Relaxed surfaces of WTiHf3C4 (Cm)

Miller indices refer to the conventional cell with roughly a = 10.1 Å, b = 4.5 Å, c = 7.1 Å, beta = 135.0°. A slab's termination, or an adsorbate's site, needn't be the most stable one. Unless it was free, the lattice is the bulk crystal's, which may come from another functional.

A (010) slab (20 C, 15 Hf, 5 Ti and 5 W atoms), relaxed in r2SCAN:
45
Lattice="7.0035 0 0 0.046 7.0718 0 0 0 24.2268" pbc="T T F"
C 6.312 5.027 7.444
C 4.97 0.654 7.468
C 0.686 2.061 7.468
C 2.13 6.369 7.46
Hf 2.755 1.325 7.578
Hf 5.675 2.794 7.585
Hf 1.372 4.294 7.571
Ti 4.331 5.792 7.69
W 7.034 7.063 7.676
W 3.524 3.537 9.715
Hf 4.912 0.731 9.837
C 2.801 1.465 9.804
Ti 0.764 2.207 9.832
C 5.625 2.853 9.801
C 1.463 4.185 9.8
Hf 6.306 4.936 9.832
C 4.201 5.623 9.843
Hf 2.147 6.354 9.832
W 0.005 0.003 12.113
C 4.961 0.654 12.113
Hf 2.77 1.397 12.113
C 0.67 2.076 12.113
Hf 5.639 2.817 12.113
Hf 1.419 4.267 12.113
C 6.339 5.021 12.113
Ti 4.306 5.758 12.113
C 2.12 6.401 12.113
Hf 4.912 0.731 14.39
C 2.801 1.465 14.423
Ti 0.764 2.207 14.395
C 5.625 2.853 14.426
C 1.463 4.185 14.426
Hf 6.306 4.936 14.395
C 4.201 5.623 14.383
Hf 2.147 6.354 14.394
W 3.524 3.537 14.512
Ti 4.331 5.792 16.537
Hf 2.755 1.325 16.649
Hf 5.675 2.794 16.642
W 7.034 7.063 16.551
Hf 1.372 4.294 16.656
C 4.97 0.654 16.758
C 0.686 2.061 16.758
C 6.312 5.027 16.783
C 2.13 6.369 16.766

A (20-3) slab (20 C, 15 Hf, 5 Ti and 5 W atoms), relaxed in r2SCAN with the first 9 atoms held:
45
Lattice="4.6134 0 0 2.3067 11.1925 0 0 0 23.9574" pbc="T T F"
Hf 4.613 2.217 11.936
C 4.613 4.544 11.933
C 4.613 8.89 11.942
Hf 2.307 9 11.925
C 2.307 11.167 11.927
Hf 2.307 0.018 11.99
C 2.307 2.287 12.032
Ti 2.307 4.359 11.997
W 4.613 6.717 11.962
C 2.307 2.417 7.428
C 2.307 6.489 7.427
C 4.613 8.931 7.447
C 4.613 0.072 7.525
Hf 2.307 0.013 7.62
Hf 4.613 6.753 7.558
Hf 2.307 9.017 7.561
Ti 4.613 2.118 7.689
W 2.307 4.454 7.794
C 4.613 2.18 9.729
C 2.307 9.02 9.692
W 0 0.002 9.757
Hf 2.307 2.215 9.768
C 2.307 4.454 9.764
Hf 4.613 4.499 9.802
Hf 2.307 6.738 9.804
C 4.613 6.772 9.759
Ti 4.613 8.863 9.783
Hf 4.613 4.489 14.138
Hf 2.307 6.684 14.111
Hf 4.613 8.942 14.12
Ti 2.307 11.154 14.124
C 2.307 0.062 14.182
W 2.307 2.228 14.173
C 2.307 4.413 14.179
C 4.613 6.683 14.155
C 2.307 9.003 14.194
W 2.307 8.955 16.137
Ti 4.613 6.623 16.24
Hf 2.307 0.035 16.329
Hf 4.613 2.233 16.279
C 2.307 2.199 16.431
Hf 2.307 4.464 16.357
C 2.307 6.918 16.431
C 4.613 4.559 16.477
C 2.307 10.998 16.513
